Relaxed surfaces of YBi3S6 (P21/m)

Miller indices refer to the conventional cell with roughly a = 11.6 Å, b = 4.0 Å, c = 11.6 Å, beta = 105.8°. A slab's termination, or an adsorbate's site, needn't be the most stable one. Unless it was free, the lattice is the bulk crystal's, which may come from another functional.

A (001) slab (6 Bi, 12 S and 2 Y atoms), relaxed in r2SCAN+rVV10:
20
Lattice="3.9367 0 0 0 11.5396 0 0 0 28.165" pbc="T T F"
S 0.984 8.178 7.682
S 2.953 11.201 8.981
Bi 2.953 8.596 9.281
Bi 0.984 0.391 10.724
S 0.984 3.519 11.73
S 0.984 9.585 11.736
Bi 2.953 5.195 12.238
S 2.953 0.747 12.899
S 0.984 7.277 13.575
Y 2.953 9.52 13.774
Y 0.984 2.019 14.391
S 2.953 4.263 14.59
S 0.984 10.792 15.266
Bi 0.984 6.344 15.927
S 2.953 1.954 16.429
S 2.953 8.021 16.435
Bi 2.953 11.148 17.441
Bi 0.984 2.943 18.884
S 0.984 0.338 19.184
S 2.953 3.362 20.483

A (10-1) slab (12 Bi, 24 S and 4 Y atoms), relaxed in r2SCAN+rVV10:
40
Lattice="3.9367 0 0 0 13.9898 0 0 0 34.6908" pbc="T T F"
Bi 0.984 8.759 7.789
S 2.953 7.122 8.193
S 0.984 2.855 9.557
S 0.984 9.759 10.039
Bi 2.953 4.581 10.272
S 2.953 13.842 11.029
S 0.984 6.438 11.502
Y 2.953 8.396 11.615
Bi 0.984 1.419 11.845
S 2.953 3.743 12.703
S 0.984 9.953 13.017
Bi 2.953 12.2 13.514
Y 0.984 5.307 14.173
S 2.953 7.306 14.203
S 0.984 13.776 14.357
Bi 0.984 9.138 15.543
S 2.953 3.753 15.687
S 2.953 10.976 15.967
Bi 0.984 1.631 16.711
S 0.984 6.422 16.899
S 2.953 0.258 17.791
Bi 2.953 5.049 17.98
S 0.984 9.694 18.724
S 0.984 2.928 19.004
Bi 2.953 11.532 19.147
S 2.953 6.894 20.334
Y 2.953 1.374 20.517
S 0.984 13.365 20.488
Bi 0.984 8.47 21.177
S 2.953 10.717 21.674
S 0.984 2.938 21.988
Bi 2.953 5.261 22.846
Y 0.984 12.274 23.076
S 2.953 0.243 23.189
S 0.984 6.829 23.661
Bi 0.984 2.1 24.419
S 2.953 10.911 24.651
S 2.953 3.826 25.134
S 0.984 13.549 26.498
Bi 2.953 11.912 26.902

A (10-2) slab (12 Bi, 24 S and 4 Y atoms), relaxed in r2SCAN+rVV10:
40
Lattice="3.9367 0 0 0 22.9679 0 0 0 29.8872" pbc="T T F"
S 0.984 10.272 8.076
S 2.953 6.98 8.273
S 2.953 14.821 8.393
Bi 0.984 16.496 8.588
Bi 2.953 11.682 9.339
Bi 0.984 8.079 9.512
S 0.984 16.617 11.045
S 0.984 12.985 11.108
S 2.953 10.036 11.278
Y 2.953 14.762 11.982
S 0.984 0.159 12.839
Y 0.984 10.961 13.145
S 2.953 19.721 13.286
Bi 0.984 6.537 13.411
S 2.953 4.805 13.646
S 0.984 15.662 13.848
S 2.953 8.926 13.95
Bi 2.953 1.545 14.043
S 2.953 12.729 13.955
Bi 0.984 20.947 14.557
Bi 2.953 17.59 15.33
Bi 0.984 14.024 15.844
S 0.984 2.84 15.932
S 0.984 6.644 15.937
S 2.953 22.875 16.039
S 0.984 10.764 16.242
Bi 2.953 9.032 16.476
S 0.984 18.816 16.601
Y 2.953 4.608 16.742
S 2.953 15.41 17.049
Y 0.984 0.807 17.905
S 0.984 5.533 18.609
S 2.953 2.584 18.779
S 2.953 21.92 18.842
Bi 2.953 7.49 20.376
Bi 0.984 3.888 20.548
Bi 2.953 22.041 21.3
S 0.984 0.748 21.494
S 0.984 8.589 21.614
S 2.953 5.298 21.812

A (100) slab (6 Bi, 12 S and 2 Y atoms), relaxed in r2SCAN+rVV10:
20
Lattice="3.9367 0 0 0 11.4118 0 0 0 24.4661" pbc="T T F"
S 0.984 5.483 7.604
Bi 0.984 8.644 7.623
S 0.984 11.119 8.098
Bi 2.953 4 8.47
S 2.953 8.385 9.276
S 0.984 2.015 9.898
Y 2.953 11.344 10.123
S 2.953 4.962 10.881
S 0.984 10.074 11.746
Bi 0.984 3.394 12.053
Bi 2.953 8.018 12.413
S 2.953 1.338 12.72
S 0.984 6.45 13.585
Y 0.984 0.067 14.343
S 2.953 9.397 14.568
S 0.984 3.027 15.191
Bi 0.984 7.412 15.996
S 2.953 0.293 16.368
Bi 2.953 2.768 16.843
S 2.953 5.928 16.862
